Relaxed structures from a DFT study of these cases:
- solid Ti(C8H11)2Cl2 (C8H11 has SMILES Cc1c[c-](C)cc1C); molecular crystal, 2 formula units per primitive cell
- gaseous Ti(C8H11)2Cl2 (C8H11 has SMILES Cc1c[c-](C)cc1C); 2 formula units per primitive cell

They can include metastable forms, forms that only their symmetry keeps from distorting, and reference structures, such as a clean host or a free molecule. Many lattices were held, and may come from another functional.

The crystal (Ti(C8H11)2Cl2), relaxed in rev-vdW-DF2 with the lattice free:
{"group": "C2/c", "cell": {"a": 16.71, "b": 6.56, "c": 15.491, "beta": 118.95}, "sites": [["C", "8f", 0.018, 0.3855, 0.168], ["C", "8f", 0.0311, 0.3201, 0.924], ["C", "8f", 0.061, 0.4894, 0.4044], ["C", "8f", 0.0643, 0.3065, 0.639], ["C", "8f", 0.0896, 0.1725, 0.0027], ["C", "8f", 0.096, 0.4887, 0.6962], ["C", "8f", 0.156, 0.4072, 0.4607], ["C", "8f", 0.1938, 0.4548, 0.263], ["Cl", "8f", 0.1198, 0.0848, 0.8258], ["H", "8f", 0.0192, 0.2314, 0.1947], ["H", "8f", 0.0683, 0.0138, 0.9803], ["H", "8f", 0.0845, 0.2041, 0.07], ["H", "8f", 0.1069, 0.1768, 0.6437], ["H", "8f", 0.1619, 0.1868, 0.0217], ["H", "8f", 0.1633, 0.265, 0.4278], ["H", "8f", 0.1721, 0.3735, 0.5374], ["H", "8f", 0.1989, 0.3104, 0.3015], ["H", "8f", 0.2077, 0.4827, 0.9654], ["H", "8f", 0.2298, 0.435, 0.2196], ["H", "8f", 0.2305, 0.4256, 0.8182], ["Ti", "4e", 0, 0.3239, 0.75]]}

A free molecule (16 C, 2 Cl, 22 H and 1 Ti atoms), relaxed in rev-vdW-DF2:
41
pbc="F F F"
H -2.304 2.036 -2.992
H -0.66 2.572 -2.571
H -1.962 2.617 -1.35
H 1.489 -2.037 3.47
H 1.926 -2.571 1.829
H 0.224 -2.619 2.369
H -0.782 -3.34 -3.069
H 0.39 -3.516 -1.738
H 0.856 -2.645 -3.212
H -2.06 -2.212 1.106
H -0.835 -3.253 0.333
H -2.472 -3.15 -0.341
H 2.293 3.341 2.183
H 1.702 3.518 0.511
H 3.218 2.648 0.823
H -1.974 2.208 1.26
H -0.703 3.251 0.569
H -0.913 3.147 2.327
H 0.138 -0.039 -3.445
H -2.384 0.332 0.076
H 3.074 0.042 1.562
H -1.23 -0.335 2.043
Cl 2.245 -1.653 -0.729
Cl 1.73 1.656 -1.602
C -1.546 2.045 -2.191
C 1.16 -2.045 2.417
C 0.027 -2.83 -2.516
C -1.67 -2.562 0.14
C 2.205 2.832 1.206
C -0.941 2.56 1.392
C -0.43 -0.281 -2.549
C -1.719 -0.075 -0.683
C 2.014 0.283 1.619
C -0.243 0.073 1.834
C -1.216 0.641 -1.796
C 0.975 -0.641 1.937
C -0.495 -1.556 -1.944
C -1.26 -1.426 -0.744
C 1.453 1.557 1.382
C 0.032 1.425 1.465
Ti 0.648 0.001 -0.38

A free molecule (16 C, 2 Cl, 22 H and 1 Ti atoms), relaxed in rev-vdW-DF2:
41
pbc="F F F"
H -0.714 -3.303 2.231
H -1.966 -2.17 1.68
H -0.669 -1.617 2.774
H 2.423 2.837 1.572
H 2.75 1.957 0.065
H 2.642 1.08 1.616
H 1.428 -1.547 -3.439
H -0.056 -2.527 -3.35
H 1.526 -3.272 -3.002
H 3.65 -0.384 -0.282
H 3.061 -0.302 -1.966
H 3.73 -1.82 -1.326
H -2.941 3.658 -0.146
H -3.354 2.072 -0.847
H -2.209 3.143 -1.688
H -2.612 0.101 2.592
H -3.469 0.414 1.057
H -3.306 1.705 2.268
H -1.222 -2.843 -0.944
H 1.778 -0.946 1.571
H 0.376 3.073 -0.939
H 0.058 0.446 2.514
Cl 0.634 0.879 -2.538
Cl -2.377 -0.404 -1.341
C -0.894 -2.262 1.913
C 2.215 1.902 1.025
C 0.925 -2.353 -2.886
C 3.119 -0.937 -1.069
C -2.537 2.792 -0.7
C -2.788 0.847 1.805
C -0.31 -2.357 -0.61
C 1.249 -1.335 0.704
C -0.031 2.449 -0.147
C -0.194 1.048 1.644
C -0.047 -1.936 0.722
C 0.74 1.748 0.819
C 0.78 -2.016 -1.44
C 1.762 -1.371 -0.617
C -1.403 2.185 0.056
C -1.509 1.302 1.181
Ti -0.24 0.065 -0.533
